Relaxed surfaces of NaLiMn2Fe4P6O24 (P1)

Miller indices refer to the conventional cell with roughly a = 6.5 Å, b = 8.7 Å, c = 8.8 Å, alpha = 92.7°, beta = 106.7°, gamma = 106.3°. A slab's termination, or an adsorbate's site, needn't be the most stable one. Unless it was free, the lattice is the bulk crystal's, which may come from another functional.

A (011) slab with H added as an adsorbate (16 Fe, 1 H, 4 Li, 8 Mn, 4 Na, 96 O and 24 P atoms, net moment 1 μB), relaxed in r2SCAN+U with the first 40 atoms held:
153
Lattice="12.7924 0 0 -6.2404 12.4508 0 0 0 25.555" pbc="T T F"
O 5.757 10.546 6.193
O -0.611 10.551 6.181
O 2.193 1.832 6.288
O 8.587 1.833 6.289
O 4.329 3.245 6.821
O 10.724 3.244 6.818
O 7.653 8.906 6.941
O 1.261 8.9 6.951
P 3.023 2.593 7.29
P 9.418 2.593 7.291
P 0.011 9.795 7.289
P 6.401 9.793 7.291
Mn -0.134 2.915 7.427
Mn 6.265 2.915 7.426
Na 1.58 0.017 7.46
Na 7.972 0.012 7.452
Mn -3.186 9.506 7.501
Mn 3.217 9.508 7.499
Li 0.558 7.212 7.705
Li 6.932 7.218 7.713
O 5.298 8.742 7.838
O -1.105 8.755 7.834
O 1.957 3.646 7.868
O 8.354 3.648 7.868
O 3.432 1.629 8.468
O 9.83 1.63 8.467
O 0.495 10.71 8.455
O 6.89 10.709 8.453
O 0.076 1.276 8.655
O 6.472 1.276 8.655
O -3.109 11.204 8.712
O 3.29 11.205 8.712
O -0.185 4.176 9.209
O 6.212 4.176 9.209
O 1.658 6.219 9.218
O 8.054 6.219 9.218
O -3.365 8.297 9.174
O 3.031 8.297 9.174
O -1.54 6.258 9.372
O 4.856 6.258 9.372
Fe 1.771 4.32 9.712
Fe 8.17 4.323 9.705
O 3.78 3.986 9.764
O 10.181 3.983 9.756
Fe -1.422 8.137 9.805
Fe 4.971 8.133 9.803
O 0.617 8.383 9.823
O 7.018 8.38 9.81
P -1.346 4.86 9.989
P 5.049 4.863 9.987
P 1.923 7.543 9.995
P 8.318 7.54 9.985
P 0.362 1.351 10.144
P 6.756 1.355 10.144
P -2.753 11.084 10.18
P 3.642 11.082 10.181
Fe 3.667 1.899 10.299
Fe 10.063 1.899 10.296
O -1.46 10.23 10.313
O 4.927 10.218 10.309
O 1.629 2.218 10.379
O 8.026 2.221 10.38
Fe 0.57 10.558 10.381
Fe 6.966 10.555 10.378
O -5.662 12.418 10.751
O 0.73 12.421 10.752
O -0.811 2.03 10.907
O 5.583 2.036 10.901
O -3.88 10.348 10.944
O -2.537 12.444 10.877
O 3.867 12.444 10.873
O 2.509 10.358 10.953
O 2.315 7.406 11.43
O 8.717 7.383 11.416
O -1.064 4.918 11.468
O 5.326 4.936 11.466
O 1.861 4.425 11.692
O 8.288 4.449 11.669
O 5.02 7.989 11.743
O -1.395 8.051 11.765
O 6.758 9.771 12.217
O 3.465 2.511 12.323
O 9.87 2.516 12.32
O 0.375 9.807 12.272
Li 3.554 0.359 12.815
Li 10.001 0.389 12.804
Mn -0.842 3.315 12.826
Mn 5.542 3.36 12.809
P 2.357 3.502 12.791
P 8.768 3.526 12.772
P -0.798 8.979 12.84
P 5.579 8.964 12.797
Mn -4.026 9.054 12.773
Na -2.246 6.216 12.896
Na 4.04 6.232 12.872
Mn 2.379 9.137 12.855
O 7.578 2.689 13.328
O 4.454 9.89 13.283
O 1.189 2.641 13.365
O -1.913 9.896 13.383
O 2.97 4.396 13.887
O 9.387 4.407 13.871
O -0.221 8.065 13.934
O 6.147 8.104 13.94
O -0.558 4.89 14.196
O 5.823 4.95 14.181
O -3.508 7.586 14.152
O 2.854 7.644 14.195
O -4.239 10.565 14.261
O 5.342 2.145 14.62
O 3.947 0.089 14.674
O 10.272 0.079 14.651
O -1.03 2.068 14.703
O 2.122 10.458 14.712
O 7.139 0.16 15.085
Fe 0.92 1.983 15.217
Fe 7.281 2.042 15.163
Fe 4.253 10.612 15.248
O 0.878 0.12 15.319
Fe -2.347 10.63 15.263
P 4.323 1.349 15.539
P -4.992 11.088 15.527
P 10.657 1.295 15.55
O 2.983 2.231 15.616
O 9.333 2.236 15.571
P 1.089 11.171 15.565
P -0.346 4.824 15.694
P 6.044 4.886 15.676
P -3.417 7.613 15.666
P 2.95 7.682 15.71
O -0.262 10.399 15.653
Fe 9.435 4.324 15.794
Fe 3.033 4.371 15.81
Fe -0.154 8.079 15.819
Fe 6.284 8.154 15.823
O 6.484 10.304 15.793
O 0.943 3.904 15.995
O 7.323 3.938 15.965
O -2.154 8.516 16.042
O 4.217 8.577 16.09
O 3.101 6.24 16.23
O 9.535 6.185 16.205
O -0.098 6.224 16.271
O 6.299 6.276 16.263
O 1.684 8.303 16.344
O 8.143 8.266 16.295
O -1.541 4.159 16.404
O 4.85 4.215 16.392
O -3.836 10.969 16.546
O 4.94 1.031 16.839
O 11.122 0.933 16.896
O 1.721 11.235 17.016
H 1.206 11.769 17.635

A (011) slab with H added as an adsorbate (16 Fe, 1 H, 4 Li, 8 Mn, 4 Na, 96 O and 24 P atoms, net moment 1 μB), relaxed in r2SCAN+U with the first 40 atoms held:
153
Lattice="12.7924 0 0 -6.2404 12.4508 0 0 0 25.555" pbc="T T F"
O 5.757 10.546 6.193
O -0.611 10.551 6.181
O 2.193 1.832 6.288
O 8.587 1.833 6.289
O 4.329 3.245 6.821
O 10.724 3.244 6.818
O 7.653 8.906 6.941
O 1.261 8.9 6.951
P 3.023 2.593 7.29
P 9.418 2.593 7.291
P 0.011 9.795 7.289
P 6.401 9.793 7.291
Mn -0.134 2.915 7.427
Mn 6.265 2.915 7.426
Na 1.58 0.017 7.46
Na 7.972 0.012 7.452
Mn -3.186 9.506 7.501
Mn 3.217 9.508 7.499
Li 0.558 7.212 7.705
Li 6.932 7.218 7.713
O 5.298 8.742 7.838
O -1.105 8.755 7.834
O 1.957 3.646 7.868
O 8.354 3.648 7.868
O 3.432 1.629 8.468
O 9.83 1.63 8.467
O 0.495 10.71 8.455
O 6.89 10.709 8.453
O 0.076 1.276 8.655
O 6.472 1.276 8.655
O -3.109 11.204 8.712
O 3.29 11.205 8.712
O -0.185 4.176 9.209
O 6.212 4.176 9.209
O 1.658 6.219 9.218
O 8.054 6.219 9.218
O -3.365 8.297 9.174
O 3.031 8.297 9.174
O -1.54 6.258 9.372
O 4.856 6.258 9.372
Fe 1.772 4.316 9.708
Fe 8.171 4.319 9.706
O 3.787 3.989 9.773
O 10.181 3.983 9.757
Fe -1.423 8.137 9.815
Fe 4.971 8.136 9.823
O 0.615 8.375 9.827
O 7.012 8.377 9.827
P -1.345 4.861 9.988
P 5.053 4.863 9.99
P 1.922 7.536 9.985
P 8.319 7.538 9.988
P 0.362 1.348 10.143
P 6.758 1.357 10.144
P -2.745 11.08 10.178
P 3.651 11.084 10.177
Fe 3.662 1.888 10.311
Fe 10.064 1.902 10.297
O -1.457 10.221 10.3
O 4.938 10.223 10.306
O 1.632 2.204 10.372
O 8.028 2.223 10.378
Fe 0.577 10.564 10.374
Fe 6.97 10.555 10.379
O -5.672 12.411 10.75
O 0.736 12.422 10.751
O -0.81 2.027 10.906
O 5.587 2.034 10.903
O -3.874 10.345 10.944
O 2.523 10.352 10.944
O -2.511 12.429 10.892
O 3.879 12.443 10.871
O 2.322 7.376 11.416
O 8.715 7.385 11.42
O -1.066 4.927 11.467
O 5.349 4.952 11.468
O 1.833 4.414 11.655
O 8.285 4.447 11.672
O -1.436 8.08 11.792
O 4.973 8.074 11.798
O 0.378 9.79 12.221
O 6.77 9.799 12.246
O 3.468 2.514 12.289
O 9.879 2.52 12.317
Li 10.159 0.363 12.803
Mn -0.815 3.331 12.815
Mn 5.532 3.388 12.814
P 2.372 3.523 12.768
P 8.777 3.524 12.772
P -0.782 8.995 12.846
Mn -4 9.081 12.766
Mn 2.389 9.065 12.755
Li 3.833 0.263 12.888
Na -2.228 6.22 12.907
Na 4.094 6.229 12.901
P 5.599 9.005 12.856
O 1.199 2.662 13.348
O 7.589 2.695 13.343
O -1.841 9.955 13.431
O 4.518 9.957 13.412
O 3.001 4.415 13.823
O 9.391 4.418 13.865
O -0.183 8.082 13.929
O 6.189 8.103 13.956
O -3.46 7.63 14.147
O -0.589 4.903 14.204
O 2.946 7.665 14.165
O 5.769 4.912 14.32
O 2.103 10.532 14.295
O -4.163 10.572 14.31
O 5.376 2.113 14.499
O -1.024 2.055 14.645
O 10.346 0.033 14.685
O 4.145 0.027 14.919
O 7.193 0.119 15.247
Fe 0.947 2.014 15.191
Fe 7.346 1.98 15.169
O 0.919 0.134 15.299
Fe 3.922 10.621 15.287
Fe -2.34 10.562 15.351
P 4.394 1.435 15.532
O 9.368 2.207 15.541
P 1.314 11.099 15.527
P 10.709 1.303 15.551
O 3.017 2.194 15.561
P -4.962 11.116 15.553
P -0.347 4.829 15.698
P -3.37 7.644 15.66
P 3.069 7.675 15.68
Fe 9.474 4.344 15.781
Fe 2.981 4.392 15.817
P 6.167 4.911 15.768
Fe -0.047 8.108 15.819
Fe 6.334 8.234 15.836
O 0.005 10.305 15.799
O 6.522 10.321 15.798
O 0.892 3.868 15.99
O 7.421 3.948 15.992
O -2.112 8.565 16.041
O 4.276 8.696 16.031
O 9.588 6.219 16.189
O 3.393 6.305 16.223
O -0.068 6.23 16.263
O 6.38 6.303 16.322
O 1.788 8.265 16.301
O 8.192 8.294 16.296
O -1.547 4.175 16.422
O -3.832 10.989 16.602
O 2.444 11.022 16.572
O 5.039 4.191 16.668
O 5.113 1.56 16.846
O 11.211 0.998 16.894
H 5.194 3.216 16.884

A (011) slab with H added as an adsorbate (16 Fe, 1 H, 4 Li, 8 Mn, 4 Na, 96 O and 24 P atoms, net moment 1 μB), relaxed in r2SCAN+U with the first 40 atoms held:
153
Lattice="12.7924 0 0 -6.2404 12.4508 0 0 0 25.555" pbc="T T F"
O 5.757 10.546 6.193
O -0.611 10.551 6.181
O 2.193 1.832 6.288
O 8.587 1.833 6.289
O 4.329 3.245 6.821
O 10.724 3.244 6.818
O 7.653 8.906 6.941
O 1.261 8.9 6.951
P 3.023 2.593 7.29
P 9.418 2.593 7.291
P 0.011 9.795 7.289
P 6.401 9.793 7.291
Mn -0.134 2.915 7.427
Mn 6.265 2.915 7.426
Na 1.58 0.017 7.46
Na 7.972 0.012 7.452
Mn -3.186 9.506 7.501
Mn 3.217 9.508 7.499
Li 0.558 7.212 7.705
Li 6.932 7.218 7.713
O 5.298 8.742 7.838
O -1.105 8.755 7.834
O 1.957 3.646 7.868
O 8.354 3.648 7.868
O 3.432 1.629 8.468
O 9.83 1.63 8.467
O 0.495 10.71 8.455
O 6.89 10.709 8.453
O 0.076 1.276 8.655
O 6.472 1.276 8.655
O -3.109 11.204 8.712
O 3.29 11.205 8.712
O -0.185 4.176 9.209
O 6.212 4.176 9.209
O 1.658 6.219 9.218
O 8.054 6.219 9.218
O -3.365 8.297 9.174
O 3.031 8.297 9.174
O -1.54 6.258 9.372
O 4.856 6.258 9.372
Fe 1.772 4.314 9.713
Fe 8.172 4.319 9.706
O 3.787 3.989 9.773
O 10.181 3.983 9.754
Fe -1.422 8.137 9.813
Fe 4.971 8.136 9.827
O 0.616 8.375 9.825
O 7.011 8.377 9.831
P -1.345 4.86 9.987
P 5.052 4.864 9.987
P 1.922 7.536 9.985
P 8.319 7.538 9.989
P 0.362 1.348 10.142
P 6.76 1.356 10.143
P -2.744 11.079 10.178
P 3.651 11.083 10.177
Fe 3.662 1.886 10.309
Fe 10.065 1.901 10.296
O -1.457 10.218 10.301
O 4.939 10.222 10.305
O 1.631 2.204 10.369
O 8.03 2.222 10.378
Fe 0.58 10.561 10.374
Fe 6.97 10.555 10.379
O -5.672 12.411 10.749
O 0.738 12.42 10.751
O -0.81 2.027 10.906
O 5.589 2.033 10.904
O -3.874 10.345 10.945
O 2.525 10.349 10.945
O -2.506 12.428 10.889
O 3.879 12.442 10.871
O 2.322 7.376 11.417
O 8.715 7.388 11.421
O -1.067 4.925 11.466
O 5.348 4.959 11.465
O 1.836 4.407 11.661
O 8.29 4.446 11.671
O -1.428 8.071 11.789
O 4.968 8.078 11.807
O 0.387 9.781 12.216
O 3.468 2.502 12.28
O 9.881 2.518 12.318
O 6.763 9.809 12.251
Li 10.145 0.362 12.799
Mn -0.808 3.325 12.808
Mn 5.534 3.4 12.8
P 2.378 3.513 12.774
P 8.779 3.522 12.772
P -0.772 8.987 12.841
Mn -4 9.087 12.771
Mn 2.395 9.051 12.764
Li 3.876 0.315 12.875
Na -2.246 6.216 12.892
Na 4.082 6.22 12.909
P 5.592 9.014 12.863
O 1.199 2.647 13.343
O 7.591 2.696 13.343
O -1.829 9.947 13.428
O 4.504 9.96 13.417
O 3.007 4.389 13.834
O 9.394 4.417 13.864
O -0.169 8.076 13.924
O 6.186 8.119 13.967
O -3.459 7.629 14.148
O -0.591 4.897 14.194
O 2.949 7.652 14.199
O 5.79 4.945 14.291
O 2.078 10.533 14.295
O -4.142 10.566 14.317
O 5.365 2.118 14.455
O 10.329 0.037 14.681
O -1.016 2.043 14.659
O 4.156 0.035 14.912
O 7.168 0.134 15.228
Fe 0.962 1.992 15.181
Fe 7.32 1.998 15.172
O 0.942 0.124 15.316
Fe -2.297 10.567 15.347
Fe 3.882 10.636 15.287
P 4.391 1.453 15.505
O 9.367 2.212 15.546
P 1.283 11.116 15.516
P 10.703 1.299 15.556
O 3.014 2.193 15.551
P -4.926 11.106 15.566
P -0.342 4.821 15.685
P 6.164 4.935 15.745
P -3.36 7.635 15.66
P 3.064 7.709 15.714
Fe 9.477 4.333 15.778
Fe -0.055 8.096 15.813
Fe 6.349 8.258 15.844
O -0.032 10.327 15.782
O 6.562 10.314 15.825
Fe 2.931 4.49 15.871
O 0.907 3.867 15.972
O 7.41 3.962 15.984
O -2.094 8.546 16.039
O 4.263 8.74 16.044
O 9.599 6.208 16.184
O -0.044 6.219 16.252
O 6.369 6.323 16.312
O 3.383 6.359 16.315
O 1.771 8.304 16.311
O 8.21 8.285 16.308
O -1.535 4.169 16.418
O 5.017 4.216 16.619
O -3.787 10.986 16.605
O 2.403 11.041 16.57
O 5.144 1.606 16.803
H 5.166 3.234 16.847
O 11.191 0.974 16.899

A (011) slab with H added as an adsorbate (16 Fe, 1 H, 4 Li, 8 Mn, 4 Na, 96 O and 24 P atoms, net moment 1 μB), relaxed in r2SCAN+U with the first 40 atoms held:
153
Lattice="12.7924 0 0 -6.2404 12.4508 0 0 0 25.555" pbc="T T F"
O 5.757 10.546 6.193
O -0.611 10.551 6.181
O 2.193 1.832 6.288
O 8.587 1.833 6.289
O 4.329 3.245 6.821
O 10.724 3.244 6.818
O 7.653 8.906 6.941
O 1.261 8.9 6.951
P 3.023 2.593 7.29
P 9.418 2.593 7.291
P 0.011 9.795 7.289
P 6.401 9.793 7.291
Mn -0.134 2.915 7.427
Mn 6.265 2.915 7.426
Na 1.58 0.017 7.46
Na 7.972 0.012 7.452
Mn -3.186 9.506 7.501
Mn 3.217 9.508 7.499
Li 0.558 7.212 7.705
Li 6.932 7.218 7.713
O 5.298 8.742 7.838
O -1.105 8.755 7.834
O 1.957 3.646 7.868
O 8.354 3.648 7.868
O 3.432 1.629 8.468
O 9.83 1.63 8.467
O 0.495 10.71 8.455
O 6.89 10.709 8.453
O 0.076 1.276 8.655
O 6.472 1.276 8.655
O -3.109 11.204 8.712
O 3.29 11.205 8.712
O -0.185 4.176 9.209
O 6.212 4.176 9.209
O 1.658 6.219 9.218
O 8.054 6.219 9.218
O -3.365 8.297 9.174
O 3.031 8.297 9.174
O -1.54 6.258 9.372
O 4.856 6.258 9.372
Fe 1.78 4.31 9.728
Fe 8.169 4.316 9.716
O 3.784 3.98 9.753
O 10.177 4.001 9.77
Fe -1.419 8.138 9.822
Fe 4.968 8.137 9.807
O 0.611 8.383 9.819
O 7.017 8.374 9.827
P -1.343 4.866 9.983
P 5.05 4.859 9.987
P 1.916 7.543 9.986
P 8.321 7.533 9.978
P 0.37 1.349 10.142
P 6.767 1.358 10.139
P -2.753 11.078 10.18
P 3.659 11.091 10.18
Fe 3.681 1.89 10.303
Fe 10.06 1.889 10.303
O -1.46 10.227 10.307
O 4.937 10.21 10.299
O 1.636 2.221 10.379
O 8.026 2.233 10.362
Fe 6.968 10.549 10.375
Fe 0.58 10.572 10.378
O -5.646 12.412 10.749
O 0.748 12.427 10.744
O -0.796 2.014 10.921
O 5.598 2.036 10.907
O -3.878 10.335 10.946
O 2.526 10.362 10.947
O -2.549 12.437 10.882
O 3.931 12.44 10.87
O 8.731 7.349 11.404
O 2.295 7.403 11.424
O 5.318 4.922 11.468
O -1.028 4.96 11.453
O 1.948 4.409 11.723
O 8.203 4.444 11.703
O 4.954 8.027 11.767
O -1.406 8.084 11.808
O 9.879 2.582 12.206
O 0.366 9.838 12.245
O 6.745 9.762 12.212
O 3.512 2.451 12.335
Na 3.906 6.188 12.74
Mn -4.02 8.971 12.722
Li 3.351 0.357 12.814
Li 10.824 0.623 12.836
Mn 5.61 3.311 12.794
Mn -0.644 3.442 12.787
P 2.414 3.457 12.829
P 8.797 3.526 12.756
P 5.597 8.94 12.826
Mn 2.386 9.136 12.802
P -0.791 9.03 12.862
Na -2.116 6.225 12.968
O 7.668 2.624 13.378
O 1.259 2.655 13.428
O -1.895 9.947 13.425
O 4.516 9.874 13.419
O 3.115 4.334 13.895
O 9.435 4.393 13.865
O 6.222 8.03 13.895
O -0.181 8.159 13.973
O 2.908 7.615 14.144
O 11.534 2.015 14.159
O 5.934 4.812 14.186
O -0.387 5.031 14.164
O -3.457 7.567 14.165
O -4.325 10.353 14.257
O 2.179 10.602 14.39
O 3.949 -0.001 14.673
O 0.705 0.001 14.836
O 5.493 1.961 14.751
O 4.197 12.449 14.894
Fe 7.518 1.979 15.201
Fe -2.614 10.529 15.256
Fe 4.124 10.556 15.328
P 10.85 1.409 15.396
Fe 0.772 1.951 15.422
P -5.191 11.092 15.365
P 4.326 1.26 15.488
O 7.336 0.129 15.666
O 3.105 2.165 15.712
O 9.49 2.206 15.691
P 6.133 4.784 15.683
P -0.209 4.962 15.668
P -3.396 7.644 15.678
P 3.049 7.603 15.653
O 6.311 10.271 15.712
P 1.505 11.072 15.712
Fe 3.096 4.313 15.809
Fe 9.544 4.379 15.782
Fe 6.302 8.061 15.782
Fe -0.025 8.237 15.86
O 7.437 3.864 15.999
O 1.07 4.094 16.028
O 4.313 8.513 16.02
O -2.19 8.646 16.041
O 0.191 10.299 16.002
O 3.263 6.182 16.171
O 6.389 6.191 16.234
O -1.426 4.219 16.285
O 9.605 6.238 16.254
O -0.113 6.368 16.281
O 1.836 8.239 16.329
O 8.137 8.274 16.283
O 4.945 4.124 16.409
O 11.828 1.449 16.536
O -4.088 11.097 16.46
O 2.689 10.898 16.685
H 5.67 0.308 16.829
O 4.83 0.795 16.906

A (011) slab with H added as an adsorbate (16 Fe, 1 H, 4 Li, 8 Mn, 4 Na, 96 O and 24 P atoms, net moment 1 μB), relaxed in r2SCAN+U with the first 40 atoms held:
153
Lattice="12.7924 0 0 -6.2404 12.4508 0 0 0 25.555" pbc="T T F"
O 5.757 10.546 6.193
O -0.611 10.551 6.181
O 2.193 1.832 6.288
O 8.587 1.833 6.289
O 4.329 3.245 6.821
O 10.724 3.244 6.818
O 7.653 8.906 6.941
O 1.261 8.9 6.951
P 3.023 2.593 7.29
P 9.418 2.593 7.291
P 0.011 9.795 7.289
P 6.401 9.793 7.291
Mn -0.134 2.915 7.427
Mn 6.265 2.915 7.426
Na 1.58 0.017 7.46
Na 7.972 0.012 7.452
Mn -3.186 9.506 7.501
Mn 3.217 9.508 7.499
Li 0.558 7.212 7.705
Li 6.932 7.218 7.713
O 5.298 8.742 7.838
O -1.105 8.755 7.834
O 1.957 3.646 7.868
O 8.354 3.648 7.868
O 3.432 1.629 8.468
O 9.83 1.63 8.467
O 0.495 10.71 8.455
O 6.89 10.709 8.453
O 0.076 1.276 8.655
O 6.472 1.276 8.655
O -3.109 11.204 8.712
O 3.29 11.205 8.712
O -0.185 4.176 9.209
O 6.212 4.176 9.209
O 1.658 6.219 9.218
O 8.054 6.219 9.218
O -3.365 8.297 9.174
O 3.031 8.297 9.174
O -1.54 6.258 9.372
O 4.856 6.258 9.372
Fe 1.779 4.314 9.724
Fe 8.17 4.315 9.719
O 3.781 3.988 9.771
O 10.185 3.986 9.753
Fe -1.417 8.137 9.818
Fe 4.964 8.136 9.814
O 0.613 8.381 9.822
O 7.013 8.376 9.832
P -1.348 4.863 9.974
P 5.055 4.861 9.995
P 1.92 7.541 9.991
P 8.319 7.535 9.979
P 0.369 1.349 10.141
P 6.762 1.357 10.141
P -2.752 11.075 10.178
P 3.653 11.09 10.182
Fe 3.677 1.894 10.3
Fe 10.056 1.893 10.303
O -1.462 10.218 10.308
O 4.936 10.216 10.3
O 1.636 2.216 10.373
O 8.022 2.234 10.371
Fe 0.579 10.566 10.38
Fe 6.964 10.553 10.374
O 0.745 12.423 10.744
O -5.656 12.414 10.75
O -0.798 2.023 10.912
O 5.587 2.028 10.903
O -3.88 10.34 10.946
O 2.523 10.357 10.949
O -2.53 12.433 10.874
O 3.913 12.441 10.88
O -1.049 4.967 11.446
O 2.305 7.397 11.427
O 8.723 7.363 11.408
O 5.346 4.913 11.472
O 1.88 4.389 11.722
O 8.316 4.47 11.679
O -1.415 8.066 11.802
O 4.948 8.06 11.782
O 0.362 9.816 12.248
O 6.74 9.791 12.229
O 3.479 2.453 12.317
O 9.894 2.535 12.259
Mn -0.706 3.432 12.741
Mn -4.032 8.995 12.73
Li 3.571 0.338 12.788
Li 10.607 0.584 12.849
Mn 5.612 3.295 12.836
P 2.391 3.456 12.814
P 8.788 3.508 12.763
P 5.584 8.979 12.841
Mn 2.379 9.107 12.804
Na -2.255 6.204 12.893
Na 4.171 6.187 12.916
P -0.791 8.998 12.86
O 7.623 2.675 13.327
O 1.231 2.64 13.425
O -1.893 9.919 13.432
O 4.505 9.914 13.435
O 3.079 4.33 13.888
O 9.446 4.363 13.877
O 6.193 8.063 13.917
O -0.18 8.117 13.961
O -0.439 4.993 14.148
O 5.896 4.879 14.2
O -3.497 7.571 14.163
O 2.928 7.605 14.152
O 11.694 2.031 14.26
O -4.323 10.386 14.287
O 2.156 10.601 14.403
O 5.31 1.977 14.625
O -2.354 12.405 14.686
O 10.494 0.03 14.954
O 0.855 0.071 14.977
Fe 7.466 1.933 15.235
Fe 0.744 1.949 15.305
Fe -2.573 10.498 15.272
P 4.239 1.264 15.44
Fe 4.06 10.561 15.351
P -5.136 11.088 15.441
P 10.893 1.436 15.473
P -0.255 4.912 15.648
O 7.202 0.05 15.714
O 2.97 2.128 15.693
P 6.13 4.811 15.695
P -3.418 7.63 15.676
P 3.044 7.591 15.663
O 6.329 10.342 15.743
P 1.432 11.04 15.724
O 9.593 2.227 15.772
Fe 3.105 4.292 15.798
Fe 9.482 4.36 15.792
Fe 6.285 8.072 15.806
Fe -0.033 8.177 15.849
O 1.006 3.953 15.963
O 7.444 3.961 16.002
O 4.298 8.518 16.041
O -2.194 8.609 16.035
O 0.144 10.2 15.983
O 3.243 6.16 16.173
O -1.462 4.219 16.305
O 6.303 6.228 16.273
O 9.583 6.231 16.252
O -0.044 6.297 16.267
O 1.827 8.216 16.333
O 8.122 8.274 16.287
O 4.937 4.102 16.391
O -4.036 11.038 16.526
O 11.968 1.472 16.555
O 2.634 10.87 16.692
H 5.657 0.418 16.755
O 4.79 0.865 16.857

A (011) slab (16 Fe, 4 Li, 8 Mn, 4 Na, 96 O and 24 P atoms, net moment 6 μB), relaxed in r2SCAN+U with the first 40 atoms held:
152
Lattice="12.7924 0 0 -6.2404 12.4508 0 0 0 25.555" pbc="T T F"
O 5.757 10.546 6.193
O -0.611 10.551 6.181
O 2.193 1.832 6.288
O 8.587 1.833 6.289
O 4.329 3.245 6.821
O 10.724 3.244 6.818
O 7.653 8.906 6.941
O 1.261 8.9 6.951
P 3.023 2.593 7.29
P 9.418 2.593 7.291
P 0.011 9.795 7.289
P 6.401 9.793 7.291
Mn -0.134 2.915 7.427
Mn 6.265 2.915 7.426
Na 1.58 0.017 7.46
Na 7.972 0.012 7.452
Mn -3.186 9.506 7.501
Mn 3.217 9.508 7.499
Li 0.558 7.212 7.705
Li 6.932 7.218 7.713
O 5.298 8.742 7.838
O -1.105 8.755 7.834
O 1.957 3.646 7.868
O 8.354 3.648 7.868
O 3.432 1.629 8.468
O 9.83 1.63 8.467
O 0.495 10.71 8.455
O 6.89 10.709 8.453
O 0.076 1.276 8.655
O 6.472 1.276 8.655
O -3.109 11.204 8.712
O 3.29 11.205 8.712
O -0.185 4.176 9.209
O 6.212 4.176 9.209
O 1.658 6.219 9.218
O 8.054 6.219 9.218
O -3.365 8.297 9.174
O 3.031 8.297 9.174
O -1.54 6.258 9.372
O 4.856 6.258 9.372
Fe 1.78 4.314 9.724
Fe 8.166 4.314 9.722
O 3.781 3.986 9.766
O 10.177 3.992 9.769
Fe -1.42 8.141 9.825
Fe 4.968 8.136 9.813
O 0.614 8.377 9.831
O 7.016 8.376 9.826
P -1.348 4.866 9.975
P 5.051 4.86 9.989
P 1.922 7.539 9.989
P 8.32 7.535 9.982
P 0.366 1.346 10.142
P 6.762 1.353 10.141
P -2.746 11.081 10.178
P 3.658 11.086 10.181
Fe 3.669 1.887 10.304
Fe 10.054 1.887 10.304
O -1.455 10.228 10.302
O 4.94 10.212 10.302
O 1.634 2.21 10.375
O 8.025 2.225 10.369
Fe 6.973 10.547 10.374
Fe 0.585 10.564 10.382
O 0.744 12.422 10.745
O -5.665 12.41 10.751
O -0.803 2.023 10.911
O 5.591 2.03 10.905
O -3.872 10.34 10.944
O 2.529 10.354 10.947
O -2.531 12.436 10.885
O 3.919 12.438 10.877
O -1.048 4.975 11.446
O 2.318 7.385 11.421
O 8.724 7.363 11.411
O 5.341 4.917 11.465
O 1.877 4.386 11.715
O 8.239 4.418 11.708
O 4.975 8.042 11.778
O -1.432 8.102 11.811
O 0.375 9.822 12.245
O 6.774 9.77 12.222
O 3.485 2.466 12.322
O 9.882 2.534 12.265
Mn -0.686 3.442 12.731
Mn -3.991 9.026 12.739
Li 10.65 0.569 12.843
Mn 5.584 3.302 12.8
P 2.392 3.468 12.823
P 8.783 3.492 12.785
P 5.623 8.955 12.836
Mn 2.4 9.074 12.786
Li 3.597 0.374 12.862
Na -2.231 6.222 12.905
Na 4.147 6.181 12.892
P -0.788 9.028 12.867
O 1.227 2.643 13.415
O 7.643 2.619 13.395
O 4.55 9.892 13.429
O -1.869 9.968 13.446
O 3.063 4.367 13.879
O 9.419 4.379 13.88
O 6.234 8.039 13.909
O -0.182 8.131 13.958
O -0.45 5.016 14.128
O 2.935 7.57 14.142
O 11.68 2.047 14.24
O 5.911 4.876 14.158
O -3.462 7.601 14.16
O -4.283 10.442 14.289
O 2.242 10.527 14.348
O 5.396 2.019 14.604
O 3.921 0.046 14.777
O 10.505 0.028 14.911
O 0.857 0.099 15.019
Fe 7.292 1.95 15.227
Fe 0.746 1.977 15.3
Fe 4.113 10.546 15.327
Fe -2.526 10.598 15.307
O 7.384 0.1 15.412
P 10.868 1.439 15.439
P -5.117 11.106 15.449
P 4.335 1.337 15.586
O 3.019 2.264 15.608
P -0.246 4.936 15.625
P 1.496 11.063 15.615
O 9.537 2.222 15.704
P 6.097 4.8 15.655
P 3.05 7.543 15.652
P -3.389 7.657 15.673
O 6.346 10.343 15.721
Fe 3.092 4.257 15.786
Fe 9.506 4.365 15.79
Fe 6.306 8.051 15.797
Fe -0.014 8.213 15.841
O 1.008 3.971 15.927
O 0.188 10.278 15.887
O 7.374 3.861 15.98
O 4.318 8.463 16.03
O -2.171 8.633 16.045
O 3.224 6.11 16.17
O 6.36 6.19 16.248
O 9.592 6.237 16.227
O -0.052 6.319 16.247
O 4.888 4.123 16.34
O -1.453 4.224 16.282
O 1.846 8.211 16.318
O 8.137 8.277 16.282
O 11.917 1.496 16.541
O -4.034 11.044 16.546
O 2.655 10.925 16.631
O 4.949 1.087 16.897
